Relaxed structures from a DFT study of these cases:
- solid Cu(C7H10)(C5F7O2) (C7H10 has SMILES C=C(C)C#CCC, C5F7O2 has SMILES O=C(C(F)=C([O-])C(F)(F)F)C(F)(F)F); molecular crystal, 4 formula units per primitive cell
- gaseous Cu(C7H10)(C5F7O2) (C7H10 has SMILES C=C(C)C#CCC, C5F7O2 has SMILES O=C(C(F)=C([O-])C(F)(F)F)C(F)(F)F); 4 formula units per primitive cell

They can include metastable forms, forms that only their symmetry keeps from distorting, and reference structures, such as a clean host or a free molecule. Many lattices were held, and may come from another functional.

The crystal (Cu(C7H10)(C5F7O2)), relaxed in rev-vdW-DF2 with the lattice free:
{"group": "P2_1/c", "cell": {"a": 7.1, "b": 20.325, "c": 11.633, "beta": 123.12}, "sites": [["C", "4e", 0.0767, 0.0472, 0.7374], ["C", "4e", 0.1139, 0.6841, 0.452], ["C", "4e", 0.1455, 0.1689, 0.7777], ["C", "4e", 0.162, 0.0986, 0.8245], ["C", "4e", 0.214, 0.6228, 0.5452], ["C", "4e", 0.2555, 0.6181, 0.1703], ["C", "4e", 0.2753, 0.0901, 0.9709], ["C", "4e", 0.3318, 0.6331, 0.6872], ["C", "4e", 0.3869, 0.1077, 0.0952], ["C", "4e", 0.4376, 0.1064, 0.56], ["C", "4e", 0.4384, 0.5842, 0.7884], ["C", "4e", 0.4827, 0.6481, 0.2803], ["Cu", "4e", 0.3172, 0.0141, 0.0846], ["F", "4e", 0.0116, 0.1668, 0.182], ["F", "4e", 0.0196, 0.2202, 0.0211], ["F", "4e", 0.2792, 0.1531, 0.5308], ["F", "4e", 0.2818, 0.7246, 0.4697], ["F", "4e", 0.3323, 0.0552, 0.474], ["F", "4e", 0.3463, 0.6968, 0.7315], ["F", "4e", 0.4165, 0.6329, 0.9691], ["H", "4e", 0.0077, 0.5545, 0.8732], ["H", "4e", 0.0415, 0.1985, 0.8021], ["H", "4e", 0.0703, 0.1709, 0.6665], ["H", "4e", 0.0878, 0.5029, 0.2744], ["H", "4e", 0.1509, 0.6086, 0.2114], ["H", "4e", 0.1649, 0.6527, 0.0842], ["H", "4e", 0.28, 0.5716, 0.1318], ["H", "4e", 0.3122, 0.1926, 0.8304], ["H", "4e", 0.4156, 0.1566, 0.2637], ["H", "4e", 0.4584, 0.6966, 0.3131], ["O", "4e", 0.1864, 0.5681, 0.4851], ["O", "4e", 0.444, 0.5234, 0.7671]]}

A free molecule (12 C, 1 Cu, 7 F, 10 H and 2 O atoms), relaxed in rev-vdW-DF2:
32
pbc="F F F"
H -0.048 2.734 -1.4
H 0.867 3.537 -2.818
H 2.697 2.411 -3.9
H 2.501 0.635 -3.931
H 3.631 1.374 -2.783
H 1.855 -4.121 -0.803
H 0.516 -3.11 -0.198
H 0.895 -3.139 -1.941
H 2.742 -2.046 0.282
H 3.158 -2.081 -1.44
F -3.222 0.317 3.108
F -4.236 2.207 1.257
F -2.888 3.067 2.775
F -2.605 3.544 0.653
F -3.1 -2.466 2.988
F -1.688 -1.642 4.464
F -1.012 -3.134 3.006
O -1.11 1.445 0.453
O -0.45 -1.174 1.415
C 0.743 2.685 -2.148
C -2.199 0.242 2.2
C 1.549 1.612 -2.254
C -2 1.345 1.355
C -1.435 -0.935 2.181
C 1.417 0.466 -1.392
C 1.692 -0.677 -0.931
C 2.655 1.508 -3.277
C -2.944 2.558 1.513
C -1.813 -2.059 3.173
C 1.332 -3.163 -0.932
C 2.313 -1.997 -0.734
Cu 0.188 0.059 0.055

A free molecule (12 C, 1 Cu, 7 F, 10 H and 2 O atoms), relaxed in rev-vdW-DF2:
32
pbc="F F F"
H 4.134 1.137 -1.666
H 2.997 0.074 -0.631
H 3.257 2.911 -3.034
H 1.81 3.683 -2.323
H 1.627 2.554 -3.677
H -3.578 2.849 -0.486
H -2.683 1.629 0.457
H -1.99 3.256 0.216
H -2.509 1.176 -2.008
H -1.836 2.792 -2.284
F -0.439 -3.536 2.729
F -2.823 -2.241 3.43
F -3.856 -1.566 1.618
F -3.064 -3.608 1.719
F 2.015 -4.307 1.615
F 2.261 -2.923 3.312
F 3.331 -2.562 1.433
O -1.557 -0.821 0.691
O 1.283 -1.202 0.639
C 3.122 0.898 -1.334
C -0.312 -2.48 1.866
C 2.072 1.606 -1.786
C -1.486 -1.813 1.483
C 0.981 -2.148 1.432
C 0.721 1.323 -1.372
C -0.533 1.461 -1.328
C 2.205 2.752 -2.76
C -2.825 -2.314 2.069
C 2.163 -2.996 1.955
C -2.577 2.456 -0.258
C -1.897 1.97 -1.547
Cu -0.016 -0.01 -0.17
